Relaxed structures: P3121 BeF2(10-10) on R-3c AlF3(01-12)

1 cell of BeF2(10-10) on 1 of AlF3(01-12), with [1-210] along [2-1-10]; the film is strained by +4.0% and −1.9% in the plane and −0.1% along its normal. The learned potential PET-MAD placed the film on the substrate, for up to three pairs of terminations. DFT then relaxed up to 6 Å on each side of the interface, with the rest of the substrate held and the rest of the film rigid, and the same atoms of each slab alone.

The strained slab of P3121 BeF2(10-10) alone (15 Be and 30 F atoms), relaxed in r2SCAN+rVV10:
45
Lattice="4.7951 0 0 0 4.9969 0 0 0 33.6" pbc="T T F"
F 4.595 0.673 7.147
F 1.306 3.504 7.195
Be 0.119 4.422 7.791
Be 2.391 2.783 7.893
F 3.72 3.394 7.956
F 2.12 1.647 8.813
F 0.64 4.644 9.292
Be 1.219 0.936 9.881
F 0.149 1.937 10.355
F 2.099 0.525 11.09
F 3.119 3.253 11.482
Be 4.501 2.588 11.684
Be 2.125 4.299 12.048
F 0.721 3.662 12.161
F 4.42 1.469 12.758
F 2.6 4.812 13.428
Be 3.523 0.963 13.906
F 2.606 2.115 14.386
F 4.416 0.449 15.054
F 0.62 3.194 15.535
Be 2.051 2.637 15.729
Be 4.447 4.282 16.077
F 3.017 3.725 16.274
F 2.023 1.469 16.747
F 0.202 4.812 17.417
Be 1.125 0.963 17.895
F 0.208 2.115 18.374
F 2.018 0.449 19.043
F 3.017 3.194 19.524
Be 4.449 2.637 19.717
Be 2.049 4.282 20.066
F 0.619 3.725 20.263
F 4.42 1.469 20.736
F 2.594 4.82 21.41
Be 3.521 0.967 21.884
F 2.629 2.131 22.387
F 4.423 0.463 23.034
F 0.703 3.263 23.578
Be 2.124 2.672 23.739
Be 4.494 4.321 24.094
F 3.1 3.717 24.289
F 2.027 1.482 24.746
F 0.156 4.975 25.42
Be 0.838 1.288 25.681
F 0.346 2.332 26.48

The interface (12 Al, 15 Be and 66 F atoms), relaxed in r2SCAN+rVV10:
93
Lattice="4.7951 0 0 0 4.9969 0 0 0 53.76" pbc="T T F"
F 4.311 1.122 6.609
F 1.106 4.502 7.935
F 1.519 2.048 7.99
Al 0.034 0.986 8.191
Al 2.393 3.463 8.54
F 3.85 2.482 8.701
F 3.426 4.879 8.653
F 0.468 0.884 10.044
F 1.852 3.39 10.184
F 3.352 1.811 11.485
F 3.835 4.304 11.482
Al 0.007 0.793 11.805
Al 2.402 3.288 11.884
F 0.957 2.273 12.201
F 1.441 4.771 12.201
F 4.311 0.692 13.581
F 2.882 3.191 13.581
F 1.441 1.61 14.96
F 0.957 4.108 14.96
Al 0 0.593 15.309
Al 2.398 3.092 15.309
F 3.839 2.075 15.659
F 3.354 4.573 15.659
F 0.484 0.494 17.038
F 1.913 2.993 17.038
F 3.354 1.412 18.417
F 3.839 3.911 18.417
Al 0 0.395 18.766
Al 2.398 2.894 18.766
F 0.957 1.877 19.116
F 1.441 4.376 19.116
F 4.311 0.297 20.495
F 2.882 2.795 20.495
F 1.442 1.208 21.889
F 0.949 3.706 21.86
Al 4.792 0.192 22.229
Al 2.393 2.696 22.228
F 3.839 1.68 22.581
F 3.346 4.18 22.573
F 0.484 0.055 23.959
F 1.894 2.63 23.958
F 3.326 1.006 25.25
F 3.807 3.511 25.386
Al 2.368 2.482 25.692
Al 4.766 4.989 25.687
F 0.925 1.474 25.996
F 1.396 3.954 26.107
F 4.234 0.073 27.41
F 2.872 2.24 27.396
Be 3.718 1.274 28.274
F 0.105 2.086 28.836
F 2.877 0.695 29.427
F 1.943 3.406 29.922
Be 0.543 2.794 30.135
Be 2.906 4.501 30.425
F 4.338 3.922 30.518
F 0.6 1.743 31.269
F 2.42 0.026 31.796
Be 1.546 1.182 32.352
F 2.495 2.305 32.839
F 0.681 0.643 33.509
F 4.478 3.388 33.99
Be 3.046 2.831 34.184
Be 0.651 4.475 34.532
F 2.081 3.918 34.73
F 3.074 1.663 35.203
F 0.1 0.009 35.872
Be 3.972 1.157 36.35
F 0.094 2.309 36.83
F 3.079 0.643 37.498
F 2.08 3.388 37.979
Be 0.648 2.831 38.173
Be 3.048 4.475 38.521
F 4.478 3.918 38.719
F 0.677 1.663 39.191
F 2.497 0.009 39.861
Be 1.575 1.157 40.339
F 2.491 2.309 40.819
F 0.681 0.643 41.487
F 4.478 3.388 41.968
Be 3.046 2.813 42.164
Be 0.652 4.479 42.51
F 2.072 3.889 42.726
F 3.07 1.615 43.153
F 0.154 0.066 43.851
Be 3.958 1.142 44.33
F 4.631 2.383 44.91
F 3.029 0.484 45.409
F 1.404 3.76 46.287
Be 2.755 4.321 46.296
Be 0.266 2.667 46.422
F 3.82 3.546 46.968
F 0.621 1.46 47.123

The strained slab of P3121 BeF2(10-10) alone (15 Be and 30 F atoms), relaxed in r2SCAN+rVV10:
45
Lattice="4.7951 0 0 0 4.9969 0 0 0 33.6" pbc="T T F"
F 4.742 4.779 7.161
Be 4.243 0.83 7.942
F 0.133 2.14 8.214
F 3.067 0.642 8.899
F 2.008 3.392 9.354
Be 0.608 2.787 9.531
Be 2.982 4.443 9.897
F 4.406 3.855 10.052
F 0.679 1.648 10.598
F 2.478 4.98 11.256
Be 1.579 1.146 11.747
F 2.498 2.294 12.232
F 0.686 0.637 12.9
F 4.482 3.382 13.381
Be 3.05 2.825 13.575
Be 0.655 4.47 13.923
F 2.085 3.913 14.121
F 3.079 1.657 14.594
F 0.104 0.003 15.263
Be 3.976 1.151 15.741
F 0.098 2.303 16.221
F 3.083 0.637 16.889
F 2.084 3.382 17.37
Be 0.653 2.825 17.564
Be 3.053 4.47 17.912
F 4.483 3.913 18.11
F 0.681 1.657 18.582
F 2.502 0.003 19.252
Be 1.579 1.151 19.73
F 2.496 2.303 20.209
F 0.686 0.637 20.878
F 4.482 3.382 21.359
Be 3.05 2.807 21.555
Be 0.656 4.473 21.901
F 2.076 3.883 22.117
F 3.074 1.61 22.544
F 0.158 0.06 23.242
Be 3.962 1.136 23.721
F 4.635 2.377 24.301
F 3.034 0.478 24.8
F 1.409 3.754 25.678
Be 2.76 4.315 25.687
Be 0.27 2.661 25.813
F 3.824 3.541 26.359
F 0.626 1.455 26.514
